Relaxed structures: HgGa4P4Te

Biaxial strain was applied to HgGa4P4Te in the (0001) plane. Positive strain is tensile. Indices refer to the conventional cell of the ordered crystal (R3m). The atoms and the rest of the lattice relaxed, so that the only stress is the imposed one.

HgGa4P4Te (R3m), relaxed in r2SCAN+rVV10 (our DFT code):
{"group": "R3m", "cell": {"a": 3.928, "c": 50.204}, "sites": [["Ga", "3a", 0, 0, 0.2018], ["Ga", "3a", 0, 0, 0.4113], ["Ga", "3a", 0, 0, 0.5971], ["Ga", "3a", 0, 0, 0.8065], ["Hg", "3a", 0, 0, 0.9934], ["P", "3a", 0, 0, 0.1547], ["P", "3a", 0, 0, 0.55], ["P", "3a", 0, 0, 0.7593], ["P", "3a", 0, 0, 0.9452], ["Te", "3a", 0, 0, 0.3595]]}

HgGa4P4Te (R3m), relaxed in OFR2 (VASP):
{"group": "R3m", "cell": {"a": 3.925, "c": 50.161}, "sites": [["Ga", "3a", 0, 0, 0.2017], ["Ga", "3a", 0, 0, 0.4114], ["Ga", "3a", 0, 0, 0.597], ["Ga", "3a", 0, 0, 0.8065], ["Hg", "3a", 0, 0, 0.9935], ["P", "3a", 0, 0, 0.1547], ["P", "3a", 0, 0, 0.5499], ["P", "3a", 0, 0, 0.7594], ["P", "3a", 0, 0, 0.9451], ["Te", "3a", 0, 0, 0.3595]]}

HgGa4P4Te (R3m), relaxed in LDA (CP2K):
{"group": "R3m", "cell": {"a": 3.906, "c": 49.903}, "sites": [["Ga", "3a", 0, 0, 0.2018], ["Ga", "3a", 0, 0, 0.4116], ["Ga", "3a", 0, 0, 0.597], ["Ga", "3a", 0, 0, 0.8066], ["Hg", "3a", 0, 0, 0.9934], ["P", "3a", 0, 0, 0.1547], ["P", "3a", 0, 0, 0.5499], ["P", "3a", 0, 0, 0.7594], ["P", "3a", 0, 0, 0.9451], ["Te", "3a", 0, 0, 0.3593]]}

HgGa4P4Te (R3m), -1.2% biaxial strain in the (0001) plane, relaxed in r2SCAN (our DFT code):
{"group": "R3m", "cell": {"a": 3.897, "c": 50.659}, "sites": [["Ga", "3a", 0, 0, 0.1936], ["Ga", "3a", 0, 0, 0.4031], ["Ga", "3a", 0, 0, 0.5887], ["Ga", "3a", 0, 0, 0.7984], ["Hg", "3a", 0, 0, 0.0068], ["P", "3a", 0, 0, 0.0548], ["P", "3a", 0, 0, 0.2404], ["P", "3a", 0, 0, 0.4499], ["P", "3a", 0, 0, 0.8451], ["Te", "3a", 0, 0, 0.6403]]}

HgGa4P4Te (R3m), -1.2% biaxial strain in the (0001) plane, relaxed in PBEsol (our DFT code):
{"group": "R3m", "cell": {"a": 3.884, "c": 50.568}, "sites": [["Ga", "3a", 0, 0, 0.2016], ["Ga", "3a", 0, 0, 0.4114], ["Ga", "3a", 0, 0, 0.5969], ["Ga", "3a", 0, 0, 0.8064], ["Hg", "3a", 0, 0, 0.9931], ["P", "3a", 0, 0, 0.1549], ["P", "3a", 0, 0, 0.5502], ["P", "3a", 0, 0, 0.7596], ["P", "3a", 0, 0, 0.9453], ["Te", "3a", 0, 0, 0.3595]]}

HgGa4P4Te (R3m), -1.2% biaxial strain in the (0001) plane, relaxed in r2SCAN+rVV10 (our DFT code):
{"group": "R3m", "cell": {"a": 3.881, "c": 50.519}, "sites": [["Ga", "3a", 0, 0, 0.1936], ["Ga", "3a", 0, 0, 0.4031], ["Ga", "3a", 0, 0, 0.5887], ["Ga", "3a", 0, 0, 0.7984], ["Hg", "3a", 0, 0, 0.0069], ["P", "3a", 0, 0, 0.0548], ["P", "3a", 0, 0, 0.2404], ["P", "3a", 0, 0, 0.4499], ["P", "3a", 0, 0, 0.8451], ["Te", "3a", 0, 0, 0.6403]]}

HgGa4P4Te (R3m), -1.2% biaxial strain in the (0001) plane, relaxed in HSE06 (our DFT code):
{"group": "R3m", "cell": {"a": 3.907, "c": 50.621}, "sites": [["Ga", "3a", 0, 0, 0.1937], ["Ga", "3a", 0, 0, 0.4029], ["Ga", "3a", 0, 0, 0.589], ["Ga", "3a", 0, 0, 0.7983], ["Hg", "3a", 0, 0, 0.0064], ["P", "3a", 0, 0, 0.0545], ["P", "3a", 0, 0, 0.2407], ["P", "3a", 0, 0, 0.4498], ["P", "3a", 0, 0, 0.8452], ["Te", "3a", 0, 0, 0.6406]]}

HgGa4P4Te (R3m), -1.2% biaxial strain in the (0001) plane, relaxed in LDA (CP2K):
{"group": "R3m", "cell": {"a": 3.86, "c": 50.302}, "sites": [["Ga", "3a", 0, 0, 0.2016], ["Ga", "3a", 0, 0, 0.4116], ["Ga", "3a", 0, 0, 0.5968], ["Ga", "3a", 0, 0, 0.8065], ["Hg", "3a", 0, 0, 0.993], ["P", "3a", 0, 0, 0.1549], ["P", "3a", 0, 0, 0.5501], ["P", "3a", 0, 0, 0.7597], ["P", "3a", 0, 0, 0.9451], ["Te", "3a", 0, 0, 0.3595]]}

HgGa4P4Te (R3m), -2.4% biaxial strain in the (0001) plane, relaxed in r2SCAN (our DFT code):
{"group": "R3m", "cell": {"a": 3.85, "c": 50.997}, "sites": [["Ga", "3a", 0, 0, 0.1937], ["Ga", "3a", 0, 0, 0.4034], ["Ga", "3a", 0, 0, 0.5887], ["Ga", "3a", 0, 0, 0.7986], ["Hg", "3a", 0, 0, 0.0072], ["P", "3a", 0, 0, 0.0548], ["P", "3a", 0, 0, 0.2401], ["P", "3a", 0, 0, 0.4498], ["P", "3a", 0, 0, 0.8449], ["Te", "3a", 0, 0, 0.64]]}

HgGa4P4Te (R3m), -2.4% biaxial strain in the (0001) plane, relaxed in PBEsol (our DFT code):
{"group": "R3m", "cell": {"a": 3.837, "c": 50.977}, "sites": [["Ga", "3a", 0, 0, 0.1936], ["Ga", "3a", 0, 0, 0.4035], ["Ga", "3a", 0, 0, 0.5885], ["Ga", "3a", 0, 0, 0.7985], ["Hg", "3a", 0, 0, 0.0074], ["P", "3a", 0, 0, 0.0548], ["P", "3a", 0, 0, 0.2401], ["P", "3a", 0, 0, 0.4497], ["P", "3a", 0, 0, 0.8449], ["Te", "3a", 0, 0, 0.6402]]}

HgGa4P4Te (R3m), -2.4% biaxial strain in the (0001) plane, relaxed in r2SCAN+rVV10 (our DFT code):
{"group": "R3m", "cell": {"a": 3.834, "c": 50.871}, "sites": [["Ga", "3a", 0, 0, 0.2014], ["Ga", "3a", 0, 0, 0.4113], ["Ga", "3a", 0, 0, 0.5966], ["Ga", "3a", 0, 0, 0.8063], ["Hg", "3a", 0, 0, 0.9928], ["P", "3a", 0, 0, 0.1551], ["P", "3a", 0, 0, 0.5502], ["P", "3a", 0, 0, 0.7599], ["P", "3a", 0, 0, 0.9452], ["Te", "3a", 0, 0, 0.36]]}

HgGa4P4Te (R3m), -2.4% biaxial strain in the (0001) plane, relaxed in HSE06 (our DFT code):
{"group": "R3m", "cell": {"a": 3.859, "c": 50.903}, "sites": [["Ga", "3a", 0, 0, 0.2015], ["Ga", "3a", 0, 0, 0.4109], ["Ga", "3a", 0, 0, 0.597], ["Ga", "3a", 0, 0, 0.8061], ["Hg", "3a", 0, 0, 0.9933], ["P", "3a", 0, 0, 0.1549], ["P", "3a", 0, 0, 0.5503], ["P", "3a", 0, 0, 0.7595], ["P", "3a", 0, 0, 0.9456], ["Te", "3a", 0, 0, 0.3597]]}

HgGa4P4Te (R3m), -2.4% biaxial strain in the (0001) plane, relaxed in LDA (CP2K):
{"group": "R3m", "cell": {"a": 3.813, "c": 50.718}, "sites": [["Ga", "3a", 0, 0, 0.2014], ["Ga", "3a", 0, 0, 0.4117], ["Ga", "3a", 0, 0, 0.5964], ["Ga", "3a", 0, 0, 0.8064], ["Hg", "3a", 0, 0, 0.9925], ["P", "3a", 0, 0, 0.1552], ["P", "3a", 0, 0, 0.5502], ["P", "3a", 0, 0, 0.7601], ["P", "3a", 0, 0, 0.945], ["Te", "3a", 0, 0, 0.3599]]}

HgGa4P4Te (R3m), -3.6% biaxial strain in the (0001) plane, relaxed in r2SCAN (our DFT code):
{"group": "R3m", "cell": {"a": 3.803, "c": 51.389}, "sites": [["Ga", "3a", 0, 0, 0.1938], ["Ga", "3a", 0, 0, 0.4038], ["Ga", "3a", 0, 0, 0.5886], ["Ga", "3a", 0, 0, 0.7988], ["Hg", "3a", 0, 0, 0.0076], ["P", "3a", 0, 0, 0.0548], ["P", "3a", 0, 0, 0.2398], ["P", "3a", 0, 0, 0.4497], ["P", "3a", 0, 0, 0.8447], ["Te", "3a", 0, 0, 0.6397]]}

HgGa4P4Te (R3m), -3.6% biaxial strain in the (0001) plane, relaxed in PBEsol (our DFT code):
{"group": "R3m", "cell": {"a": 3.79, "c": 51.445}, "sites": [["Ga", "3a", 0, 0, 0.2012], ["Ga", "3a", 0, 0, 0.4117], ["Ga", "3a", 0, 0, 0.596], ["Ga", "3a", 0, 0, 0.8063], ["Hg", "3a", 0, 0, 0.9921], ["P", "3a", 0, 0, 0.1554], ["P", "3a", 0, 0, 0.5504], ["P", "3a", 0, 0, 0.7604], ["P", "3a", 0, 0, 0.9451], ["Te", "3a", 0, 0, 0.3603]]}

HgGa4P4Te (R3m), -3.6% biaxial strain in the (0001) plane, relaxed in r2SCAN+rVV10 (our DFT code):
{"group": "R3m", "cell": {"a": 3.787, "c": 51.283}, "sites": [["Ga", "3a", 0, 0, 0.2012], ["Ga", "3a", 0, 0, 0.4114], ["Ga", "3a", 0, 0, 0.5962], ["Ga", "3a", 0, 0, 0.8062], ["Hg", "3a", 0, 0, 0.9923], ["P", "3a", 0, 0, 0.1553], ["P", "3a", 0, 0, 0.5503], ["P", "3a", 0, 0, 0.7602], ["P", "3a", 0, 0, 0.9452], ["Te", "3a", 0, 0, 0.3604]]}

HgGa4P4Te (R3m), -3.6% biaxial strain in the (0001) plane, relaxed in OFR2 (VASP):
{"group": "R3m", "cell": {"a": 3.784, "c": 51.37}, "sites": [["Ga", "3a", 0, 0, 0.1937], ["Ga", "3a", 0, 0, 0.404], ["Ga", "3a", 0, 0, 0.5885], ["Ga", "3a", 0, 0, 0.7988], ["Hg", "3a", 0, 0, 0.0077], ["P", "3a", 0, 0, 0.055], ["P", "3a", 0, 0, 0.2396], ["P", "3a", 0, 0, 0.4497], ["P", "3a", 0, 0, 0.8446], ["Te", "3a", 0, 0, 0.6394]]}

HgGa4P4Te (R3m), -3.6% biaxial strain in the (0001) plane, relaxed in HSE06 (our DFT code):
{"group": "R3m", "cell": {"a": 3.812, "c": 51.225}, "sites": [["Ga", "3a", 0, 0, 0.2013], ["Ga", "3a", 0, 0, 0.4108], ["Ga", "3a", 0, 0, 0.5967], ["Ga", "3a", 0, 0, 0.806], ["Hg", "3a", 0, 0, 0.993], ["P", "3a", 0, 0, 0.1551], ["P", "3a", 0, 0, 0.5505], ["P", "3a", 0, 0, 0.7597], ["P", "3a", 0, 0, 0.9457], ["Te", "3a", 0, 0, 0.3599]]}

HgGa4P4Te (R3m), -3.6% biaxial strain in the (0001) plane, relaxed in LDA (CP2K):
{"group": "R3m", "cell": {"a": 3.766, "c": 51.164}, "sites": [["Ga", "3a", 0, 0, 0.2012], ["Ga", "3a", 0, 0, 0.4118], ["Ga", "3a", 0, 0, 0.596], ["Ga", "3a", 0, 0, 0.8064], ["Hg", "3a", 0, 0, 0.992], ["P", "3a", 0, 0, 0.1554], ["P", "3a", 0, 0, 0.5503], ["P", "3a", 0, 0, 0.7605], ["P", "3a", 0, 0, 0.9449], ["Te", "3a", 0, 0, 0.3603]]}

HgGa4P4Te (R3m), -3.6% biaxial strain in the (0001) plane, other dimensions held, relaxed in r2SCAN (our DFT code):
{"group": "R3m", "cell": {"a": 3.803, "c": 50.359}, "sites": [["Ga", "3a", 0, 0, 0.1937], ["Ga", "3a", 0, 0, 0.4035], ["Ga", "3a", 0, 0, 0.5886], ["Ga", "3a", 0, 0, 0.7986], ["Hg", "3a", 0, 0, 0.0073], ["P", "3a", 0, 0, 0.0549], ["P", "3a", 0, 0, 0.2401], ["P", "3a", 0, 0, 0.4498], ["P", "3a", 0, 0, 0.8449], ["Te", "3a", 0, 0, 0.6398]]}

HgGa4P4Te (R3m), -3.6% biaxial strain in the (0001) plane, other dimensions held, relaxed in PBEsol (our DFT code):
{"group": "R3m", "cell": {"a": 3.79, "c": 50.171}, "sites": [["Ga", "3a", 0, 0, 0.2014], ["Ga", "3a", 0, 0, 0.4116], ["Ga", "3a", 0, 0, 0.5965], ["Ga", "3a", 0, 0, 0.8064], ["Hg", "3a", 0, 0, 0.9926], ["P", "3a", 0, 0, 0.1551], ["P", "3a", 0, 0, 0.5502], ["P", "3a", 0, 0, 0.7599], ["P", "3a", 0, 0, 0.9451], ["Te", "3a", 0, 0, 0.3601]]}

HgGa4P4Te (R3m), -3.6% biaxial strain in the (0001) plane, other dimensions held, relaxed in r2SCAN+rVV10 (our DFT code):
{"group": "R3m", "cell": {"a": 3.787, "c": 50.203}, "sites": [["Ga", "3a", 0, 0, 0.2014], ["Ga", "3a", 0, 0, 0.4114], ["Ga", "3a", 0, 0, 0.5965], ["Ga", "3a", 0, 0, 0.8063], ["Hg", "3a", 0, 0, 0.9927], ["P", "3a", 0, 0, 0.1551], ["P", "3a", 0, 0, 0.5502], ["P", "3a", 0, 0, 0.7599], ["P", "3a", 0, 0, 0.9451], ["Te", "3a", 0, 0, 0.3602]]}

HgGa4P4Te (R3m), -3.6% biaxial strain in the (0001) plane, other dimensions held, relaxed in HSE06 (our DFT code):
{"group": "R3m", "cell": {"a": 3.812, "c": 50.346}, "sites": [["Ga", "3a", 0, 0, 0.2015], ["Ga", "3a", 0, 0, 0.4109], ["Ga", "3a", 0, 0, 0.5969], ["Ga", "3a", 0, 0, 0.8061], ["Hg", "3a", 0, 0, 0.9932], ["P", "3a", 0, 0, 0.155], ["P", "3a", 0, 0, 0.5503], ["P", "3a", 0, 0, 0.7596], ["P", "3a", 0, 0, 0.9455], ["Te", "3a", 0, 0, 0.3599]]}

HgGa4P4Te (R3m), -3.6% biaxial strain in the (0001) plane, other dimensions held, relaxed in LDA (CP2K):
{"group": "R3m", "cell": {"a": 3.766, "c": 49.902}, "sites": [["Ga", "3a", 0, 0, 0.2014], ["Ga", "3a", 0, 0, 0.4118], ["Ga", "3a", 0, 0, 0.5963], ["Ga", "3a", 0, 0, 0.8065], ["Hg", "3a", 0, 0, 0.9925], ["P", "3a", 0, 0, 0.1551], ["P", "3a", 0, 0, 0.5501], ["P", "3a", 0, 0, 0.7601], ["P", "3a", 0, 0, 0.9449], ["Te", "3a", 0, 0, 0.3602]]}
